Relaxed structures: R-3m NaYS2(0001) on R-3c Al2O3(0001)

4 cells of NaYS2(0001) on 3 of Al2O3(0001), with [11-20] along [10-10]; the film is strained by +3.9% and +3.9% in the plane and −2.9% along its normal. The learned potential PET-MAD placed the film on the substrate, for up to three pairs of terminations. DFT then relaxed up to 6 Å on each side of the interface, with the rest of the substrate held and the rest of the film rigid, and the same atoms of each slab alone.

The interface (48 Al, 12 Na, 72 O, 24 S and 12 Y atoms), relaxed in r2SCAN+rVV10:
168
Lattice="0 8.2256 0 -7.1236 -4.1128 0 0 0 50.4" pbc="T T F"
Al -2.374 -1.37 7.48
Al -4.748 2.742 7.48
Al 0.001 2.742 7.48
O -6.32 -2.845 7.672
O -4.053 -1.332 7.672
O -6.249 0.062 7.672
O -1.5 0.062 7.672
O -3.945 1.268 7.672
O -6.427 2.781 7.672
O -1.678 2.781 7.672
O -3.874 4.175 7.672
O -1.571 5.381 7.672
Al -2.374 1.37 8.555
Al -4.749 5.483 8.555
Al 0 5.483 8.555
Al -4.749 0 8.818
Al 0 0 8.818
Al -2.374 4.112 8.818
O -5.489 -1.463 9.818
O -3.112 0.089 9.819
O -5.646 1.371 9.82
O -0.896 1.371 9.82
O -3.115 2.649 9.818
O -5.486 4.202 9.819
O -0.737 4.202 9.819
O -3.271 5.484 9.82
O -0.74 6.762 9.818
Al -4.749 2.741 10.694
Al 0 2.741 10.694
Al -2.374 6.854 10.694
Al -4.749 -2.742 11.15
Al -2.375 1.371 11.15
Al 0 5.484 11.15
O -6.396 -2.631 11.996
O -3.829 -1.371 11.996
O -6.396 -0.111 11.996
O -1.647 -0.111 11.996
O -4.022 1.482 11.996
O -6.203 2.742 11.996
O -1.454 2.742 11.996
O -4.022 4.001 11.996
O -1.647 5.595 11.996
Al -4.749 0 12.834
Al 0 0 12.834
Al -2.374 4.113 12.834
Al -2.374 -1.371 13.317
Al -4.749 2.742 13.317
Al 0 2.742 13.317
O -5.476 -1.259 14.155
O -3.295 0 14.155
O -5.476 1.26 14.155
O -0.727 1.259 14.155
O -3.102 2.853 14.155
O -5.669 4.113 14.155
O -0.92 4.113 14.155
O -3.102 5.372 14.155
O -0.727 6.966 14.155
Al -4.749 -2.742 14.993
Al -2.374 1.371 14.993
Al 0 5.484 14.993
Al -4.749 0 15.476
Al 0 0 15.476
Al -2.374 4.113 15.476
O -6.203 -2.742 16.314
O -4.022 -1.482 16.314
O -6.396 0.111 16.314
O -1.647 0.111 16.314
O -3.829 1.371 16.314
O -6.396 2.63 16.314
O -1.647 2.631 16.314
O -4.022 4.224 16.314
O -1.454 5.484 16.314
Al -2.374 -1.371 17.152
Al -4.749 2.742 17.152
Al 0 2.742 17.152
Al -4.749 -2.742 17.634
Al -2.374 1.371 17.634
Al 0 5.484 17.634
O -5.669 -1.371 18.472
O -3.102 -0.111 18.472
O -5.476 1.482 18.472
O -0.727 1.482 18.472
O -3.295 2.742 18.472
O -5.476 4.001 18.472
O -0.727 4.001 18.472
O -3.102 5.595 18.472
O -0.92 6.855 18.472
Al -4.762 -0.022 19.326
Al -0.016 0.032 19.338
Al -2.343 4.11 19.353
Al -4.748 2.739 19.648
Al -0.003 2.746 19.822
Al -2.363 6.844 19.824
O -6.385 -2.848 20.63
O -4.031 -1.267 20.634
O -1.442 -0.002 20.638
O -1.653 2.844 20.64
O -6.215 0.001 20.651
O -4.03 1.359 20.68
O -6.281 2.802 20.739
O -3.918 4.059 20.709
O -1.638 5.355 20.674
Al -4.771 -2.701 21.652
Al -2.337 1.383 21.671
Al -0.02 5.425 21.782
Al -4.776 -0.044 21.933
Al -0.032 0.018 21.98
Al -2.324 4.111 22.013
Al -4.783 2.758 22.134
O -3.171 0.086 22.743
O -5.468 -1.427 22.85
O -5.574 1.332 22.773
O -0.88 1.341 22.806
O -3.146 2.699 22.759
O -5.53 4.207 22.759
O -3.201 5.489 22.806
O -0.736 6.811 22.812
O -0.764 4.124 22.894
Al -2.361 -1.307 23.378
Al -7.107 -1.446 23.463
Na -4.01 1.371 24.465
Na -4.506 5.058 24.51
S -6.726 -2.363 25.719
S -2.863 -0.857 25.743
S -6.443 1.412 26.046
S -3.004 3.402 26.07
Y -1.735 1.392 27.344
Y -1.695 5.43 27.339
Y -5.369 -0.665 27.354
Y -5.288 3.311 27.503
S -4.151 5.513 28.789
S -0.594 7.571 28.81
S -4.09 1.313 28.857
S -0.558 3.385 28.857
Na -6.499 -2.76 30.578
Na -2.938 -0.704 30.578
Na -6.499 1.352 30.578
Na -2.938 3.409 30.578
S -5.312 -0.705 32.306
S -1.75 1.352 32.306
S -5.312 3.408 32.306
S -1.75 5.465 32.306
Y -4.123 1.352 33.758
Y -0.561 3.408 33.758
Y -4.123 5.465 33.758
Y -0.561 7.521 33.758
S -6.499 -2.761 35.21
S -2.937 -0.705 35.21
S -6.499 1.351 35.21
S -2.937 3.408 35.21
Na -5.312 -0.704 36.94
Na -1.75 1.352 36.94
Na -5.312 3.409 36.94
Na -1.75 5.465 36.94
S -4.16 1.352 38.69
S -0.529 3.408 38.692
S -4.16 5.465 38.69
S -0.529 7.521 38.692
Y -2.909 -0.707 40.083
Y -2.909 3.406 40.083
Y -6.531 -2.766 40.182
Y -6.531 1.347 40.182
S -1.78 1.351 41.543
S -1.78 5.464 41.543
S -5.269 -0.706 41.627
S -5.269 3.407 41.627
Na -4.086 1.35 42.917
Na -4.086 5.463 42.917

The strained slab of R-3m NaYS2(0001) alone (12 Na, 24 S and 12 Y atoms), relaxed in r2SCAN+rVV10:
48
Lattice="0 8.2256 0 -7.1236 -4.1128 0 0 0 32" pbc="T T F"
Na -4.155 1.355 6.846
Na -4.155 5.468 6.846
S -2.962 -0.701 8.126
S -2.962 3.412 8.126
S -6.456 -2.756 8.211
S -6.456 1.357 8.211
Y -1.701 1.355 9.576
Y -1.701 5.467 9.576
Y -5.327 -0.701 9.666
Y -5.328 3.412 9.666
S -4.077 1.355 11.076
S -0.584 3.411 11.066
S -4.077 5.468 11.076
S -0.584 7.524 11.066
Na -6.487 -2.757 12.815
Na -2.925 -0.701 12.815
Na -6.487 1.356 12.815
Na -2.925 3.412 12.815
S -5.3 -0.701 14.544
S -1.738 1.355 14.544
S -5.3 3.411 14.544
S -1.738 5.468 14.544
Y -4.111 1.355 15.996
Y -0.549 3.412 15.996
Y -4.111 5.468 15.996
Y -0.549 7.525 15.996
S -6.487 -2.758 17.448
S -2.925 -0.702 17.448
S -6.487 1.355 17.448
S -2.925 3.411 17.448
Na -5.3 -0.701 19.178
Na -1.738 1.356 19.178
Na -5.3 3.412 19.178
Na -1.738 5.468 19.178
S -4.148 1.355 20.928
S -0.517 3.411 20.929
S -4.148 5.468 20.928
S -0.517 7.524 20.929
Y -2.896 -0.704 22.32
Y -2.896 3.409 22.32
Y -6.519 -2.762 22.419
Y -6.519 1.35 22.419
S -1.768 1.355 23.781
S -1.768 5.467 23.781
S -5.256 -0.703 23.865
S -5.256 3.41 23.865
Na -4.074 1.353 25.155
Na -4.074 5.466 25.155
